Relaxed structures from a DFT study of interstitial Na at the coherent twin boundary on (111) in SiC (F-43m)

They can include metastable forms and reference structures, such as a clean host or a free molecule. Learned potentials proposed many of the starting structures, and made any amorphous part.

A guest at one site (C168NaSi168, charge +1), relaxed in r2SCAN:
337
Lattice="9.2414 -5.3355 0 0 10.671 0 0 0 35.2273" pbc="T T T"
Si 4.622 -2.666 0.009
Si 7.702 -2.669 0.009
Si 3.08 -0.004 0.018
Si 6.168 -0.004 0.019
Si 1.537 2.67 0.018
Si 4.624 2.67 0.018
Si 7.7 2.666 0.009
Si 0.002 5.336 0.009
Si 3.08 5.344 0.019
Si 6.159 5.336 0.009
Si 9.234 5.331 0.019
Si 1.539 8.005 0.009
C 4.621 -2.667 1.889
C 7.702 -2.669 1.889
C 3.08 -0.001 1.894
C 6.164 -0.002 1.895
C 1.539 2.668 1.894
C 4.621 2.668 1.894
C 7.7 2.667 1.889
C 0.001 5.335 1.889
C 3.08 5.339 1.895
C 6.16 5.335 1.889
C 9.238 5.334 1.895
C 1.54 8.004 1.889
Si 6.161 -3.557 2.521
Si 9.24 -3.558 2.524
Si 4.622 -0.89 2.524
Si 7.703 -0.891 2.524
Si 3.08 1.778 2.524
Si 6.162 1.778 2.524
Si 1.54 4.448 2.524
Si 4.62 4.448 2.524
Si 7.698 4.445 2.524
Si 0 7.114 2.521
Si 3.08 7.117 2.524
Si 1.539 9.781 2.524
C 6.161 -3.557 4.402
C 1.54 -0.889 4.404
C 4.621 -0.889 4.404
C 7.702 -0.89 4.404
C -0.001 1.778 4.404
C 3.08 1.778 4.404
C 6.161 1.778 4.404
C 1.54 4.447 4.404
C 4.62 4.447 4.404
C 7.7 4.446 4.404
C 0 7.114 4.402
C 3.08 7.115 4.404
Si 7.7 -4.447 5.033
Si 3.08 -1.778 5.034
Si 6.161 -1.779 5.033
Si 1.54 0.889 5.033
Si 4.621 0.889 5.033
Si 7.701 0.889 5.033
Si 0 3.557 5.034
Si 3.08 3.557 5.033
Si 6.16 3.557 5.034
Si 1.54 6.225 5.033
Si 4.62 6.225 5.033
Si -0.001 8.892 5.033
C 7.701 -4.446 6.914
C 3.08 -1.778 6.915
C 6.161 -1.779 6.914
C 1.54 0.889 6.914
C 4.62 0.889 6.914
C 7.701 0.889 6.914
C 0 3.557 6.915
C 3.08 3.557 6.914
C 6.16 3.557 6.915
C 1.54 6.225 6.914
C 4.62 6.225 6.914
C -0.001 8.892 6.914
Si 4.62 -2.668 7.547
Si 7.701 -2.668 7.547
Si 0 0 7.547
Si 3.08 0 7.547
Si 6.161 0 7.547
Si 1.54 2.668 7.547
Si 4.62 2.668 7.547
Si 7.701 2.668 7.547
Si 0 5.335 7.547
Si 3.08 5.336 7.547
Si 6.16 5.335 7.547
Si 1.54 8.003 7.547
C 4.62 -2.668 9.436
C 7.701 -2.668 9.436
C 0 0 9.436
C 3.08 0 9.436
C 6.161 0 9.436
C 1.54 2.668 9.436
C 4.62 2.668 9.436
C 7.701 2.668 9.436
C 0 5.335 9.436
C 3.08 5.336 9.436
C 6.161 5.335 9.436
C 1.54 8.003 9.436
Si 7.701 -4.446 10.06
Si 3.08 -1.779 10.06
Si 6.161 -1.779 10.06
Si 1.54 0.889 10.06
Si 4.62 0.889 10.06
Si 7.701 0.889 10.06
Si 0 3.557 10.06
Si 3.08 3.557 10.06
Si 6.161 3.557 10.06
Si 1.54 6.225 10.06
Si 4.62 6.225 10.06
Si 0 8.892 10.06
C 7.701 -4.446 11.945
C 3.08 -1.779 11.945
C 6.161 -1.779 11.945
C 1.54 0.889 11.945
C 4.62 0.889 11.945
C 7.701 0.889 11.945
C 0 3.557 11.945
C 3.08 3.557 11.945
C 6.161 3.557 11.945
C 1.54 6.225 11.945
C 4.62 6.225 11.945
C 0 8.892 11.945
Si 6.161 -3.557 12.57
Si 1.54 -0.889 12.57
Si 4.62 -0.889 12.57
Si 7.701 -0.889 12.57
Si 0 1.779 12.57
Si 3.08 1.778 12.57
Si 6.161 1.779 12.57
Si 1.54 4.446 12.57
Si 4.62 4.446 12.57
Si 7.701 4.446 12.57
Si 0 7.114 12.57
Si 3.08 7.114 12.57
C 6.161 -3.557 14.457
C 1.54 -0.889 14.457
C 4.62 -0.889 14.457
C 7.701 -0.889 14.457
C 0 1.779 14.457
C 3.08 1.778 14.458
C 6.16 1.779 14.457
C 1.54 4.446 14.457
C 4.62 4.446 14.457
C 7.701 4.446 14.457
C 0 7.114 14.457
C 3.08 7.114 14.457
Si 4.62 -2.668 15.08
Si 7.701 -2.668 15.08
Si 0 0 15.08
Si 3.08 0 15.08
Si 6.16 0 15.08
Si 1.54 2.668 15.08
Si 4.62 2.668 15.08
Si 7.701 2.668 15.08
Si -0.001 5.335 15.08
Si 3.08 5.335 15.08
Si 6.161 5.335 15.08
Si 1.54 8.003 15.08
C 4.62 -2.668 16.969
C 7.701 -2.668 16.969
C 0 0 16.969
C 3.08 0 16.97
C 6.16 0 16.969
C 1.54 2.668 16.97
C 4.62 2.668 16.97
C 7.701 2.668 16.969
C -0.001 5.335 16.969
C 3.08 5.335 16.969
C 6.161 5.335 16.969
C 1.54 8.003 16.969
Si 7.701 -4.446 17.589
Si 3.08 -1.778 17.59
Si 6.16 -1.778 17.589
Si 1.54 0.889 17.591
Si 4.62 0.889 17.591
Si 7.7 0.889 17.589
Si 0 3.557 17.59
Si 3.08 3.556 17.591
Si 6.16 3.557 17.59
Si 1.54 6.224 17.589
Si 4.62 6.224 17.589
Si 0 8.893 17.589
C 7.701 -4.446 19.48
C 3.08 -1.778 19.481
C 6.16 -1.778 19.48
C 1.54 0.89 19.484
C 4.62 0.89 19.484
C 7.7 0.889 19.48
C 0 3.557 19.481
C 3.08 3.556 19.484
C 6.16 3.557 19.481
C 1.54 6.224 19.48
C 4.62 6.224 19.48
C 0 8.893 19.48
Si 6.16 -3.557 20.096
Si 1.54 -0.889 20.101
Si 4.62 -0.889 20.101
Si 7.701 -0.889 20.098
Si 0 1.779 20.101
Si 3.08 1.778 20.105
Si 6.16 1.779 20.101
Si 1.54 4.446 20.101
Si 4.62 4.446 20.101
Si 7.701 4.446 20.098
Si 0 7.114 20.096
Si 3.08 7.114 20.098
C 6.161 -3.557 21.986
C 9.24 -3.557 21.995
C 1.539 -0.89 21.995
C 4.621 -0.89 21.995
C 7.701 -0.89 21.99
C 3.08 1.778 22.003
C 6.161 1.778 21.995
C 1.54 4.447 21.995
C 4.621 4.447 21.995
C 7.7 4.446 21.99
C 0 7.114 21.986
C 3.08 7.114 21.99
Si 7.697 -2.668 22.606
Si 3.08 -0.003 22.616
Si 6.163 -0.002 22.611
Si 9.24 0.003 22.606
Si 1.537 2.669 22.616
Si 4.623 2.669 22.616
Si 7.704 2.667 22.606
Si 3.08 5.338 22.611
Si 6.162 5.339 22.606
Si 9.239 5.334 22.611
Si 1.538 8 22.606
Si 4.623 8 22.606
C 7.692 -2.668 24.499
C 3.08 -0.008 24.517
C 6.165 -0.003 24.503
C 9.237 0.008 24.499
C 1.533 2.672 24.517
C 4.628 2.672 24.517
C 7.71 2.667 24.499
C 3.08 5.34 24.503
C 6.165 5.343 24.499
C 9.237 5.333 24.503
C 1.535 7.996 24.499
C 4.625 7.996 24.499
Si 7.703 -4.442 25.133
Si 6.155 -1.779 25.133
Si 9.217 -1.765 25.102
Si 1.53 0.884 25.128
Si 4.63 0.884 25.128
Si 7.698 0.894 25.133
Si 3.08 3.568 25.128
Si 6.184 3.571 25.102
Si 1.537 6.22 25.133
Si 4.623 6.22 25.133
Si 0.005 8.892 25.133
Si 3.08 8.865 25.102
C 7.709 -4.429 27.036
C 6.141 -1.78 27.036
C 9.143 -1.722 27
C 1.52 0.878 27.021
C 4.64 0.878 27.021
C 7.692 0.907 27.036
C 3.08 3.58 27.021
C 6.259 3.614 27
C 1.529 6.209 27.036
C 4.631 6.209 27.036
C 3.08 8.779 27
C 0.019 8.891 27.036
Si 3.08 -0.205 27.59
Si 1.362 2.77 27.59
Si 4.798 2.77 27.59
Si 7.662 -2.664 27.673
Si 6.166 -0.003 27.671
Si 9.219 0.032 27.673
Si 7.74 2.671 27.673
Si 3.08 5.342 27.671
Si 9.236 5.332 27.671
Si 6.183 5.367 27.673
Si 1.524 7.968 27.673
Si 4.637 7.968 27.673
Na 3.08 1.778 28.316
C 7.694 -2.665 29.559
C 0.001 0.001 29.561
C 3.08 -0.032 29.583
C 6.159 0.001 29.561
C 9.235 0.004 29.559
C 1.512 2.684 29.583
C 4.648 2.684 29.583
C 7.708 2.671 29.559
C 3.08 5.334 29.561
C 6.167 5.34 29.559
C 1.539 7.995 29.559
C 4.621 7.995 29.559
Si 6.161 -3.557 30.2
Si 9.227 -3.558 30.205
Si 4.628 -0.902 30.205
Si 7.698 -0.888 30.198
Si 6.175 1.778 30.205
Si 7.704 4.448 30.198
Si 1.533 4.459 30.205
Si 4.627 4.459 30.205
Si 0 7.114 30.2
Si 3.08 7.111 30.198
Si 1.532 9.769 30.205
Si 3.08 1.778 30.423
C 6.161 -3.557 32.082
C 9.239 -3.56 32.09
C 4.624 -0.89 32.09
C 7.703 -0.89 32.082
C 6.163 1.776 32.09
C 1.541 4.45 32.09
C 4.619 4.45 32.09
C 7.699 4.445 32.082
C 0 7.114 32.082
C 3.08 7.116 32.082
C 1.536 9.781 32.09
C 3.08 1.778 32.208
Si 3.08 -1.779 32.722
Si 6.165 -1.781 32.722
Si 7.705 0.886 32.722
Si -0.001 3.557 32.722
Si 6.161 3.557 32.722
Si 9.236 3.555 32.722
Si 1.54 6.23 32.722
Si 4.62 6.23 32.722
Si 7.697 6.222 32.722
Si 1.513 0.874 32.758
Si 4.647 0.874 32.758
Si 3.08 3.588 32.758
C 3.08 -1.778 34.602
C 6.163 -1.779 34.603
C 1.532 0.885 34.623
C 4.628 0.885 34.623
C 7.703 0.887 34.603
C 0 3.557 34.602
C 3.08 3.566 34.623
C 6.16 3.557 34.602
C 9.239 3.556 34.603
C 1.541 6.227 34.603
C 4.62 6.227 34.603
C 7.699 6.223 34.603

A guest at one site (C168NaSi168, charge +1), relaxed in r2SCAN:
337
Lattice="9.2414 -5.3355 0 0 10.671 0 0 0 35.2273" pbc="T T T"
C 3.081 -0.01 1.85
C 1.531 2.673 1.85
C 4.63 2.673 1.85
C 7.695 -2.663 1.859
C 0 0 1.863
C 6.161 0 1.863
C 9.235 0.003 1.859
C 7.707 2.672 1.859
C 3.081 5.336 1.863
C 6.168 5.339 1.859
C 1.541 7.996 1.859
C 4.62 7.996 1.859
Si 3.081 1.779 2.43
Si 6.161 -3.557 2.485
Si 9.231 -3.552 2.468
Si 4.622 -0.9 2.468
Si 7.7 -0.888 2.487
Si 6.172 1.783 2.468
Si 7.703 4.447 2.487
Si 1.531 4.454 2.468
Si 4.63 4.454 2.468
Si 0 7.114 2.485
Si 3.081 7.113 2.487
Si 1.539 9.771 2.468
C 3.081 1.779 4.286
C 6.161 -3.557 4.383
C 9.206 -3.551 4.366
C 4.633 -0.923 4.366
C 7.703 -0.89 4.387
C 6.197 1.785 4.366
C 7.7 4.446 4.387
C 1.517 4.475 4.366
C 4.644 4.474 4.366
C 0 7.114 4.383
C 3.081 7.116 4.387
C 1.528 9.748 4.366
Si 1.44 0.832 4.931
Si 4.721 0.832 4.931
Si 3.081 3.673 4.931
Si 6.175 -1.793 5.018
Si 9.237 -1.776 5.015
Si 7.721 0.885 5.018
Si 9.228 3.543 5.018
Si 6.165 3.56 5.015
Si 1.535 6.244 5.018
Si 4.626 6.244 5.018
Si 7.682 6.22 5.018
Si 3.081 8.888 5.015
Na 3.081 1.779 6.276
C 6.165 -1.788 6.91
C 9.21 -1.76 6.911
C 1.46 0.843 6.943
C 4.701 0.843 6.944
C 7.712 0.892 6.91
C 9.238 3.547 6.91
C 6.193 3.576 6.911
C 3.081 3.65 6.944
C 1.533 6.233 6.91
C 4.628 6.233 6.91
C 7.691 6.227 6.91
C 3.081 8.856 6.911
Si 4.633 -2.676 7.555
Si 7.688 -2.674 7.555
Si 3.081 -0.112 7.634
Si 6.207 -0.026 7.569
Si 9.24 0.015 7.555
Si 1.443 2.724 7.633
Si 4.718 2.724 7.634
Si 7.715 2.662 7.555
Si 9.196 5.31 7.569
Si 3.081 5.389 7.569
Si 6.162 5.351 7.555
Si 1.528 7.995 7.555
C 4.622 -2.667 9.447
C 7.701 -2.669 9.447
C 7.701 2.667 9.447
C 0.001 5.337 9.447
C 6.16 5.337 9.447
C 1.539 8.004 9.447
C 3.08 -0.013 9.483
C 6.172 -0.006 9.455
C 1.528 2.675 9.483
C 4.632 2.675 9.483
C 3.08 5.349 9.455
C 9.23 5.33 9.455
Si 6.162 -1.782 10.087
Si 9.226 -1.769 10.101
Si 1.528 0.883 10.092
Si 4.633 0.883 10.092
Si 7.705 0.89 10.087
Si 3.08 3.571 10.092
Si 6.176 3.566 10.101
Si 9.24 3.554 10.087
Si 1.538 6.228 10.087
Si 4.623 6.228 10.087
Si 7.697 6.226 10.087
Si 3.08 8.875 10.101
C 7.7 -4.445 11.965
C 6.161 -1.78 11.965
C 9.236 -1.775 11.972
C 1.538 0.888 11.966
C 4.623 0.888 11.966
C 7.702 0.891 11.965
C 3.08 3.56 11.966
C 6.166 3.56 11.972
C 1.539 6.226 11.965
C 4.622 6.226 11.965
C 0 8.892 11.965
C 3.08 8.887 11.972
Si 6.161 -3.557 12.601
Si 9.239 -3.556 12.601
Si 4.621 -0.891 12.601
Si 7.697 -0.887 12.603
Si 3.08 1.779 12.597
Si 6.163 1.779 12.601
Si 1.538 4.449 12.601
Si 4.622 4.449 12.601
Si 7.705 4.449 12.603
Si 0 7.114 12.601
Si 3.08 7.11 12.603
Si 1.539 9.78 12.601
C 6.161 -3.557 14.478
C 1.54 -0.889 14.478
C 4.621 -0.889 14.478
C 7.699 -0.888 14.479
C -0.001 1.779 14.478
C 3.08 1.779 14.475
C 6.161 1.779 14.478
C 1.54 4.447 14.478
C 4.621 4.447 14.478
C 7.703 4.448 14.479
C 0 7.114 14.478
C 3.08 7.113 14.479
Si 4.62 -2.668 15.11
Si 7.7 -2.667 15.11
Si 0 0.001 15.111
Si 3.08 0 15.109
Si 6.16 0.001 15.111
Si 1.54 2.668 15.109
Si 4.621 2.668 15.109
Si 7.701 2.668 15.11
Si -0.001 5.336 15.11
Si 3.08 5.335 15.111
Si 6.161 5.336 15.11
Si 1.54 8.003 15.11
C 4.62 -2.668 16.989
C 7.701 -2.667 16.989
C 0 0 16.99
C 3.08 0 16.988
C 6.16 0 16.99
C 1.54 2.668 16.988
C 4.62 2.668 16.988
C 7.701 2.668 16.989
C 0 5.336 16.989
C 3.08 5.335 16.99
C 6.161 5.336 16.989
C 1.54 8.003 16.989
Si 7.701 -4.446 17.619
Si 3.08 -1.778 17.619
Si 6.161 -1.778 17.619
Si 1.54 0.89 17.619
Si 4.62 0.89 17.619
Si 7.701 0.89 17.619
Si 0 3.557 17.619
Si 3.08 3.557 17.619
Si 6.161 3.557 17.619
Si 1.54 6.225 17.619
Si 4.621 6.225 17.619
Si 0 8.893 17.619
C 7.701 -4.446 19.5
C 3.08 -1.778 19.5
C 6.161 -1.778 19.5
C 1.54 0.89 19.5
C 4.62 0.89 19.5
C 7.701 0.889 19.5
C 0 3.557 19.5
C 3.08 3.557 19.5
C 6.161 3.557 19.5
C 1.54 6.225 19.5
C 4.621 6.225 19.5
C 0 8.893 19.5
Si 6.161 -3.557 20.128
Si 1.54 -0.889 20.128
Si 4.621 -0.889 20.128
Si 7.701 -0.889 20.128
Si 0 1.779 20.128
Si 3.08 1.779 20.128
Si 6.161 1.779 20.128
Si 1.54 4.446 20.128
Si 4.621 4.446 20.128
Si 7.701 4.446 20.128
Si 0 7.114 20.128
Si 3.08 7.114 20.128
C 6.161 -3.557 22.011
C 1.54 -0.889 22.011
C 4.621 -0.889 22.011
C 7.701 -0.889 22.011
C 0 1.779 22.011
C 3.08 1.779 22.011
C 6.161 1.779 22.011
C 1.54 4.446 22.011
C 4.621 4.446 22.011
C 7.701 4.446 22.011
C 0 7.114 22.011
C 3.08 7.114 22.011
Si 4.621 -2.668 22.637
Si 7.701 -2.668 22.637
Si 0 0 22.637
Si 3.08 0 22.637
Si 6.161 0 22.637
Si 1.54 2.668 22.637
Si 4.621 2.668 22.637
Si 7.701 2.668 22.637
Si 0 5.336 22.637
Si 3.08 5.336 22.637
Si 6.161 5.336 22.637
Si 1.54 8.003 22.637
C 4.621 -2.668 24.521
C 7.701 -2.668 24.521
C 0 0 24.521
C 3.081 0 24.521
C 6.161 0 24.521
C 1.54 2.668 24.521
C 4.621 2.668 24.521
C 7.701 2.668 24.521
C 0 5.336 24.521
C 3.081 5.336 24.521
C 6.161 5.336 24.521
C 1.54 8.003 24.521
Si 7.701 -4.446 25.15
Si 3.081 -1.778 25.15
Si 6.161 -1.778 25.15
Si 1.54 0.889 25.15
Si 4.621 0.889 25.15
Si 7.701 0.889 25.15
Si 0 3.557 25.15
Si 3.081 3.557 25.15
Si 6.161 3.557 25.15
Si 1.54 6.225 25.15
Si 4.621 6.225 25.15
Si 0 8.893 25.15
C 7.701 -4.446 27.042
C 3.081 -1.779 27.042
C 6.161 -1.778 27.042
C 1.54 0.889 27.042
C 4.621 0.889 27.042
C 7.701 0.889 27.042
C 0 3.557 27.042
C 3.081 3.557 27.042
C 6.161 3.557 27.042
C 1.54 6.225 27.042
C 4.621 6.225 27.042
C 0 8.893 27.042
Si 4.621 -2.668 27.663
Si 7.701 -2.668 27.663
Si 0 0 27.662
Si 3.081 0 27.662
Si 6.161 0 27.662
Si 1.54 2.668 27.662
Si 4.621 2.668 27.662
Si 7.701 2.668 27.663
Si 0 5.336 27.663
Si 3.081 5.335 27.662
Si 6.161 5.336 27.663
Si 1.54 8.003 27.663
C 4.621 -2.668 29.551
C 7.701 -2.668 29.551
C 0.001 0 29.55
C 3.081 0 29.55
C 6.161 0 29.55
C 1.54 2.668 29.55
C 4.621 2.668 29.55
C 7.702 2.668 29.551
C 0 5.336 29.551
C 3.081 5.335 29.55
C 6.161 5.336 29.551
C 1.54 8.003 29.551
Si 6.161 -3.557 30.172
Si 1.541 -0.889 30.171
Si 4.621 -0.889 30.171
Si 7.701 -0.889 30.172
Si 0 1.779 30.171
Si 3.081 1.779 30.172
Si 6.161 1.779 30.172
Si 1.54 4.446 30.171
Si 4.621 4.446 30.171
Si 7.702 4.447 30.172
Si 0 7.114 30.172
Si 3.081 7.113 30.172
C 6.161 -3.557 32.063
C 1.541 -0.889 32.062
C 4.62 -0.889 32.062
C 7.7 -0.888 32.062
C 0 1.779 32.062
C 3.081 1.779 32.062
C 6.161 1.779 32.062
C 1.54 4.446 32.062
C 4.621 4.446 32.062
C 7.703 4.447 32.062
C 0 7.114 32.063
C 3.081 7.113 32.062
Si 7.702 -4.445 32.682
Si 6.16 -1.778 32.682
Si 9.24 -1.777 32.68
Si 1.54 0.889 32.681
Si 4.621 0.889 32.681
Si 7.701 0.89 32.682
Si 3.081 3.558 32.681
Si 6.163 3.558 32.68
Si 1.54 6.224 32.682
Si 4.621 6.224 32.682
Si 0.001 8.893 32.682
Si 3.081 8.891 32.68
C 7.703 -4.444 34.574
C 6.159 -1.778 34.574
C 9.238 -1.776 34.571
C 1.54 0.889 34.573
C 4.621 0.889 34.573
C 7.7 0.891 34.574
C 3.081 3.558 34.573
C 6.165 3.56 34.571
C 1.54 6.223 34.574
C 4.622 6.223 34.574
C 0.003 8.893 34.574
C 3.081 8.888 34.571
Si 7.698 -2.665 35.192
Si 0 0 35.193
Si 3.081 -0.005 35.185
Si 6.161 0 35.193
Si 9.238 0.002 35.192
Si 1.535 2.671 35.185
Si 4.626 2.671 35.185
Si 7.704 2.67 35.192
Si 3.081 5.336 35.193
Si 6.165 5.337 35.192
Si 1.541 8 35.192
Si 4.62 8 35.192
